Relaxed surfaces of Cd3Zn5Br16 (P2/m)

Miller indices refer to the conventional cell with roughly a = 13.3 Å, b = 7.7 Å, c = 6.2 Å, beta = 90.2°. A slab's termination, or an adsorbate's site, needn't be the most stable one. Unless it was free, the lattice is the bulk crystal's, which may come from another functional.

A (111) slab (48 Br, 9 Cd and 15 Zn atoms), relaxed in r2SCAN+rVV10 with the first 24 atoms held:
72
Lattice="9.8614 0 0 3.9056 14.122 0 0 0 26.5832" pbc="T T F"
Br 9.338 12.149 11.735
Br 2.349 5.177 11.753
Br 10.76 8.673 11.832
Br 3.888 1.774 11.877
Zn 8.369 9.736 12.137
Zn 1.454 2.749 12.167
Zn 9.843 6.243 12.152
Cd 6.865 13.304 12.152
Br 5.936 10.711 12.428
Br 8.925 3.812 12.472
Br 0.486 0.336 12.57
Br 7.475 7.308 12.552
Br 12.289 11.333 14.002
Br 6.85 0.937 14.138
Br 5.44 4.323 14.127
Br 3.89 7.973 14.106
Cd 2.94 5.424 14.425
Zn 11.311 8.922 14.396
Cd 9.824 12.485 14.425
Zn 4.431 1.926 14.453
Br 1.99 2.875 14.744
Br 10.302 6.526 14.723
Br 8.892 9.911 14.712
Br 7.359 13.638 14.848
Br 6.485 6.564 7.145
Br 4.476 2.563 7.17
Br 12.99 13.578 7.189
Br 8.196 3.233 7.374
Br 4.958 10.081 7.382
Br 2.907 5.981 7.645
Br 11.203 9.403 7.593
Cd 6.662 1.111 7.778
Br 9.522 12.798 7.824
Zn 5.056 4.777 7.897
Zn 3.472 8.284 8.065
Zn 11.674 11.705 8.12
Br 6.272 12.963 9.445
Br 1.045 2.527 9.623
Br 9.413 5.969 9.601
Br 7.877 9.599 9.58
Zn 8.491 3.573 9.842
Cd 6.888 7.065 9.8
Zn 5.455 10.552 9.825
Cd 9.795 0.026 9.854
Br 5.898 4.526 10.229
Br 12.758 11.574 10.326
Br 7.376 1.214 10.397
Br 4.369 8.187 10.374
Br 8.257 3.505 16.223
Br 5.416 10.483 16.195
Br 9.859 0.131 16.339
Br 6.858 7.054 16.271
Zn 5.926 4.608 16.692
Cd 12.835 11.654 16.72
Zn 7.262 1.12 16.789
Zn 4.342 8.117 16.754
Br 4.905 2.208 17.007
Br 11.777 9.103 16.95
Br 3.591 5.658 17.104
Br 10.373 12.786 17.114
Zn 7.875 7.02 18.511
Zn 1.016 0.005 18.581
Cd 9.043 3.562 18.816
Br 10.074 5.996 18.76
Cd 6.099 10.636 18.815
Br 7.116 13.083 18.776
Br 4.693 8.408 19.217
Br 7.66 1.337 19.252
Br 6.564 5.042 19.262
Br 8.351 9.247 19.264
Br 1.453 2.227 19.356
Br 3.67 12.146 19.412

A (001) slab (32 Br, 6 Cd and 10 Zn atoms), relaxed in r2SCAN+rVV10:
48
Lattice="7.6395 0 0 0 13.2868 0 0 0 23.7345" pbc="T T F"
Br 0 2.315 7.244
Br 3.82 2.343 7.243
Br 1.824 5.502 7.236
Br 5.815 5.502 7.236
Br 3.82 8.932 7.224
Br 1.904 12.05 7.178
Br 5.736 12.05 7.178
Br 0 8.815 7.274
Cd 0 0 8.737
Cd 3.82 0.002 8.732
Zn 1.899 3.362 8.742
Zn 5.741 3.362 8.742
Zn 0 6.644 8.739
Cd 3.82 6.646 8.741
Zn 1.899 9.928 8.727
Zn 5.74 9.928 8.727
Br 3.82 4.357 10.247
Br 0 4.469 10.197
Br 1.824 7.79 10.243
Br 5.815 7.79 10.243
Br 0 10.97 10.225
Br 3.82 10.95 10.22
Br 1.906 1.237 10.292
Br 5.733 1.237 10.292
Br 1.906 12.078 13.442
Br 5.733 12.078 13.442
Br 0 2.345 13.509
Br 3.82 2.364 13.514
Br 1.824 5.525 13.491
Br 5.815 5.525 13.491
Br 0 8.846 13.537
Br 3.82 8.958 13.488
Cd 0 0.028 14.997
Cd 3.82 0.026 15.002
Zn 1.899 3.387 15.007
Zn 5.74 3.387 15.007
Zn 0 6.671 14.995
Cd 3.82 6.669 14.994
Zn 1.899 9.953 14.993
Zn 5.741 9.953 14.993
Br 3.82 4.383 16.51
Br 0 4.5 16.461
Br 1.824 7.813 16.499
Br 5.815 7.813 16.499
Br 0 11 16.49
Br 3.82 10.972 16.492
Br 1.904 1.265 16.556
Br 5.736 1.265 16.556

A (11-1) slab (48 Br, 9 Cd and 15 Zn atoms), relaxed in r2SCAN+rVV10 with the first 32 atoms held:
72
Lattice="9.8614 0 0 -3.9809 14.1535 0 0 0 29.4834" pbc="T T F"
Br 8.383 0.51 11.75
Br -0.056 4.307 11.725
Br 1.497 7.705 11.813
Br 2.874 11.231 11.795
Br 6.404 3.65 13.18
Br -1.953 6.992 13.216
Br -0.412 10.647 13.223
Br 1.005 14.029 13.207
Cd 8.877 2.497 13.601
Zn 0.488 6.078 13.602
Zn 1.956 9.574 13.601
Zn 3.425 13.069 13.6
Br 1.489 1.344 14.023
Br 2.907 5.118 13.996
Br 4.324 8.501 13.979
Br 5.865 12.155 13.987
Br 1.038 7.916 15.407
Br 2.416 11.442 15.39
Br 7.949 0.687 15.478
Br -0.49 4.484 15.453
Cd 1.975 3.329 15.869
Zn 3.429 6.906 15.856
Cd 4.915 10.406 15.869
Zn -3.46 13.906 15.881
Br 4.44 2.174 16.285
Br 5.863 5.972 16.26
Br -2.447 9.37 16.348
Br -1.069 12.896 16.33
Br 1.043 1.54 17.742
Br 2.461 5.314 17.715
Br 3.965 8.657 17.751
Br 5.506 12.311 17.758
Br -2.786 10.084 6.953
Br 5.319 6.723 7.25
Br 3.889 3.256 7.389
Br -2.055 14.141 7.52
Zn 6.647 8.267 8.522
Zn 5.123 4.793 8.766
Zn 3.423 1.301 8.854
Cd -2.117 11.785 8.852
Br 1.415 13.999 9.34
Br 7.112 3.45 9.425
Br -1.35 6.887 9.357
Br 0.225 10.525 9.47
Br 6.312 9.675 10.519
Br 5.033 6.046 10.844
Br 3.302 2.551 10.91
Br -1.883 13.146 11.094
Cd 5.868 1.715 11.318
Cd -1.017 8.807 11.32
Zn 7.375 5.247 11.377
Zn 0.458 12.292 11.385
Zn 3.503 0.545 18.094
Cd 4.978 4.183 18.145
Zn 6.446 7.716 18.113
Zn -1.965 11.263 18.134
Br -1.143 6.687 18.384
Br 1.83 13.737 18.364
Br 0.383 10.159 18.68
Br 7.442 3.021 18.832
Br -1.564 13.19 19.941
Br 5.37 6.246 20.012
Br 6.906 9.667 20.006
Br 3.954 2.456 20.084
Cd 7.887 5.371 20.539
Cd 0.992 12.442 20.499
Zn -0.63 9.14 20.699
Zn 6.293 2.06 20.816
Br -0.506 7.111 21.968
Br 2.473 14.144 21.99
Br 0.396 10.665 22.326
Br 7.185 3.663 22.427

A (221) slab (64 Br, 12 Cd and 20 Zn atoms), relaxed in r2SCAN+rVV10 with the first 24 atoms held:
96
Lattice="15.3265 0 0 3.8563 14.108 0 0 0 26.7561" pbc="T T F"
Br 11.395 0.305 13.033
Br 13.341 7.359 13.045
Br 3.877 0.25 13.098
Br 5.708 7.375 13.073
Br 9.674 7.377 13.05
Br 0.121 0.319 13.178
Br 7.661 0.254 13.181
Br 2.044 7.369 13.185
Zn 11.49 5.51 13.341
Zn 3.885 5.502 13.404
Cd 7.687 5.506 13.372
Cd 15.351 5.506 13.372
Zn 5.825 12.565 13.386
Zn 9.616 12.56 13.372
Zn 13.407 12.555 13.358
Cd 17.279 12.56 13.372
Br 13.331 3.643 13.559
Br 15.254 10.693 13.567
Br 7.714 10.758 13.563
Br 11.498 10.762 13.646
Br 5.701 3.635 13.694
Br 9.667 3.637 13.671
Br 2.034 3.653 13.699
Br 3.98 10.707 13.712
Br 13.965 10.028 6.609
Br 6.336 9.991 6.659
Br 10.003 10.554 7.114
Br 17.686 10.627 7.129
Br 17.131 7.045 7.568
Cd 4.169 8.752 7.65
Cd 11.843 8.746 7.671
Br 9.481 6.96 7.781
Zn 8.199 9.072 7.849
Zn 15.85 9.16 7.79
Br 5.619 6.543 7.978
Br 13.303 6.557 7.954
Br 10.047 1.421 9.492
Br 2.416 1.432 9.562
Br 6.061 1.852 9.91
Br 13.725 1.883 9.914
Br 15.293 8.984 10.179
Br 3.976 8.918 10.345
Br 7.72 8.92 10.256
Zn 13.33 6.933 10.429
Zn 5.758 6.962 10.441
Cd 1.959 7.056 10.394
Br 11.519 8.847 10.353
Cd 0.262 0.089 10.469
Cd 7.922 0.074 10.481
Zn 9.603 7.074 10.459
Br 17.136 12.438 10.519
Zn 4.266 0.347 10.636
Zn 11.906 0.395 10.591
Br 15.285 5.203 10.633
Br 7.718 5.27 10.631
Br 9.485 12.389 10.647
Br 3.884 5.115 10.85
Br 11.411 5.183 10.768
Br 5.718 12.12 10.846
Br 13.356 12.098 10.817
Br 11.62 5.974 15.879
Br 9.704 12.951 15.933
Br 13.472 12.964 15.894
Br 4.083 5.812 16.006
Br 5.766 12.94 15.953
Zn 1.474 3.495 16.124
Zn 9.113 3.764 16.147
Br 7.922 5.852 16.136
Zn 5.283 3.714 16.152
Br 15.519 5.59 16.234
Br 17.371 12.806 16.155
Cd 13.109 3.84 16.264
Zn 3.948 11.06 16.307
Zn 11.54 11.157 16.278
Br 5.725 9.099 16.41
Br 13.314 9.162 16.37
Cd 15.335 10.994 16.351
Cd 7.72 11.083 16.379
Br 17.303 9.024 16.456
Br 9.686 9.162 16.595
Br 14.97 2.056 16.85
Br 7.158 2.42 16.936
Br 3.396 2.375 17.033
Br 10.905 2.582 17.22
Br 11.768 11.6 18.733
Zn 16.7 8.731 18.816
Zn 5.195 9.032 18.832
Br 4.152 11.221 18.823
Zn 9.068 9.264 19.014
Cd 13.072 9.308 19.067
Br 8.002 11.416 19.07
Br 15.561 10.901 19.169
Br 14.832 7.361 19.556
Br 3.342 7.7 19.74
Br 7.119 7.894 19.716
Br 10.879 8.219 20.188

A (20-1) slab (96 Br, 18 Cd and 30 Zn atoms), relaxed in r2SCAN+rVV10 with the first 48 atoms held:
144
Lattice="7.6395 0 0 0 36.5278 0 0 0 26.4482" pbc="T T F"
Br 3.82 4.339 11.74
Br 0 13.515 11.737
Br 3.82 13.535 11.727
Br 3.82 22.603 11.74
Br 0 31.779 11.737
Br 3.82 31.799 11.727
Br 0 4.293 11.854
Br 0 22.556 11.854
Zn 1.899 15.299 12.117
Zn 5.741 15.299 12.117
Zn 1.899 33.563 12.117
Zn 5.741 33.563 12.117
Zn 1.899 6.094 12.156
Zn 5.741 6.094 12.156
Zn 1.899 24.357 12.156
Zn 5.741 24.357 12.156
Br 0 17.1 12.418
Br 0 35.364 12.418
Br 0 7.877 12.536
Br 3.82 7.858 12.546
Br 3.82 17.054 12.532
Br 0 26.141 12.536
Br 3.82 26.122 12.546
Br 3.82 35.318 12.532
Br 1.825 1.841 14.087
Br 5.815 1.841 14.087
Br 1.905 10.869 14.108
Br 5.735 10.869 14.108
Br 1.825 20.105 14.087
Br 5.815 20.105 14.087
Br 1.905 29.133 14.108
Br 5.735 29.133 14.108
Zn 0 3.704 14.404
Cd 3.82 3.704 14.404
Cd 0 12.836 14.404
Cd 3.82 12.836 14.404
Zn 0 21.968 14.404
Cd 3.82 21.968 14.404
Cd 0 31.1 14.404
Cd 3.82 31.1 14.404
Br 1.825 5.567 14.722
Br 5.815 5.567 14.722
Br 1.905 14.803 14.701
Br 5.735 14.803 14.701
Br 1.825 23.831 14.722
Br 5.815 23.831 14.722
Br 1.905 33.066 14.701
Br 5.735 33.066 14.701
Br 3.408 0.088 7.156
Br 0.546 9.207 7.201
Br 4.362 9.203 7.211
Br 3.408 18.353 7.157
Br 0.546 27.472 7.202
Br 4.362 27.468 7.211
Br 7.266 0 7.387
Br 7.266 18.265 7.388
Br 0.584 3.563 7.576
Br 3.282 12.739 7.646
Br 7.101 12.729 7.64
Br 0.585 21.828 7.577
Br 3.282 31.003 7.647
Br 7.101 30.994 7.64
Br 4.423 3.563 7.716
Br 4.423 21.828 7.717
Zn 2.459 2.114 8.039
Zn 2.459 20.379 8.04
Zn 6.317 2.112 8.103
Zn 1.401 11.283 8.061
Zn 5.215 11.283 8.066
Zn 6.318 20.377 8.105
Zn 1.4 29.548 8.061
Zn 5.215 29.547 8.067
Br 1.769 15.84 9.542
Br 1.769 34.104 9.542
Br 1.949 6.568 9.585
Br 5.793 6.57 9.588
Br 5.736 15.797 9.566
Br 1.949 24.832 9.585
Br 5.793 24.833 9.588
Br 5.735 34.061 9.566
Cd 3.817 8.532 9.806
Cd 7.637 8.552 9.799
Zn 7.605 17.628 9.816
Cd 3.817 17.691 9.774
Cd 3.818 26.796 9.806
Cd 7.637 26.816 9.799
Zn 7.605 35.892 9.816
Cd 3.817 35.955 9.774
Br 1.875 1.32 10.324
Br 1.875 19.584 10.324
Br 5.84 1.295 10.399
Br 1.897 10.515 10.373
Br 5.707 10.515 10.377
Br 5.84 19.56 10.399
Br 1.897 28.78 10.374
Br 5.707 28.779 10.378
Br 3.819 17.807 16.176
Br 7.638 17.78 16.195
Br 0.001 36.044 16.195
Br 3.821 36.071 16.176
Zn 1.897 1.32 16.645
Zn 5.745 1.318 16.644
Zn 1.894 19.581 16.644
Zn 5.742 19.585 16.646
Br 5.637 8.481 16.842
Br 1.82 8.673 16.814
Br 2.004 26.744 16.842
Br 5.821 26.937 16.814
Br -0.001 3.105 16.978
Br 0.001 21.369 16.978
Br 3.824 3.05 17.092
Br 3.814 21.314 17.092
Br 3.836 12.277 17.328
Br 7.576 12.28 17.334
Br 0.064 30.544 17.334
Br 3.804 30.541 17.327
Zn 5.708 10.719 17.678
Zn 1.931 28.983 17.677
Zn 1.886 10.86 17.753
Zn 5.754 29.124 17.751
Cd 3.815 17.005 18.742
Cd 3.825 35.269 18.742
Cd 7.633 16.984 18.761
Cd 0.005 35.248 18.761
Br 1.911 15.196 19.098
Br 5.728 33.458 19.098
Br 1.901 0.727 19.203
Br 5.743 0.712 19.215
Zn 5.67 7.826 19.185
Br 5.714 15.224 19.202
Br 1.896 18.975 19.215
Br 5.738 18.992 19.204
Zn 1.966 26.091 19.184
Br 1.925 33.49 19.203
Cd 1.843 7.944 19.336
Cd 5.791 26.209 19.335
Br 3.858 6.433 19.936
Br 7.479 6.404 19.892
Br 0.156 24.67 19.892
Br 3.777 24.699 19.941
Br 5.731 10.097 20.058
Br 1.905 28.362 20.057
Br 1.908 10.443 20.156
Br 5.728 28.708 20.155

A (100) slab (48 Br, 9 Cd and 15 Zn atoms), relaxed in r2SCAN+rVV10 with the first 24 atoms held:
72
Lattice="6.2359 0 0 0 22.9184 0 0 0 26.6261" pbc="T T F"
Zn 6.21 1.899 11.609
Zn 6.21 5.741 11.609
Zn 6.21 9.538 11.609
Zn 6.21 13.38 11.609
Zn 6.21 17.178 11.609
Zn 6.21 21.02 11.609
Br 1.474 0 12.646
Br 1.469 3.82 12.625
Br 1.474 7.639 12.646
Br 1.469 11.459 12.625
Br 1.474 15.279 12.646
Br 1.469 19.099 12.625
Br 4.671 1.905 13.743
Br 4.671 5.735 13.743
Br 4.671 9.544 13.743
Br 4.671 13.374 13.743
Br 4.671 17.184 13.743
Br 4.671 21.014 13.743
Cd 0 0 14.971
Cd 0 3.82 14.971
Cd 0 7.639 14.971
Cd 0 11.459 14.971
Cd 0 15.279 14.971
Cd 0 19.099 14.971
Br 5.243 1.35 6.885
Br 5.243 8.99 6.885
Br 5.243 16.629 6.885
Br 4.657 5.336 7.022
Br 4.657 12.975 7.022
Br 4.657 20.615 7.022
Cd 5.967 3.487 8.359
Zn 5.635 7.144 8.353
Cd 5.967 11.126 8.359
Zn 5.635 14.783 8.353
Cd 5.967 18.765 8.359
Zn 5.635 22.423 8.353
Br 1.282 5.826 9.3
Br 1.282 13.465 9.3
Br 1.282 21.104 9.3
Br 1.491 1.929 9.568
Br 1.491 9.568 9.568
Br 1.491 17.208 9.568
Br 4.625 7.596 10.564
Br 4.625 15.236 10.564
Br 4.625 22.875 10.564
Br 4.633 3.801 10.685
Br 4.633 11.44 10.685
Br 4.633 19.08 10.685
Br 1.792 1.922 15.996
Br 1.792 5.74 16.002
Br 1.792 9.562 15.996
Br 1.792 13.38 16.002
Br 1.792 17.201 15.996
Br 1.792 21.019 16.002
Br 4.928 3.397 17.34
Br 4.929 7.219 17.346
Br 4.928 11.037 17.34
Br 4.929 14.858 17.346
Br 4.928 18.676 17.34
Br 4.929 22.498 17.346
Zn 0.764 2.511 18.189
Zn 0.765 6.331 18.191
Zn 0.764 10.15 18.189
Zn 0.765 13.97 18.191
Zn 0.764 17.79 18.189
Zn 0.765 21.61 18.191
Br 1.509 0.632 19.507
Br 1.502 4.45 19.511
Br 1.509 8.272 19.507
Br 1.502 12.089 19.511
Br 1.509 15.911 19.507
Br 1.502 19.729 19.511
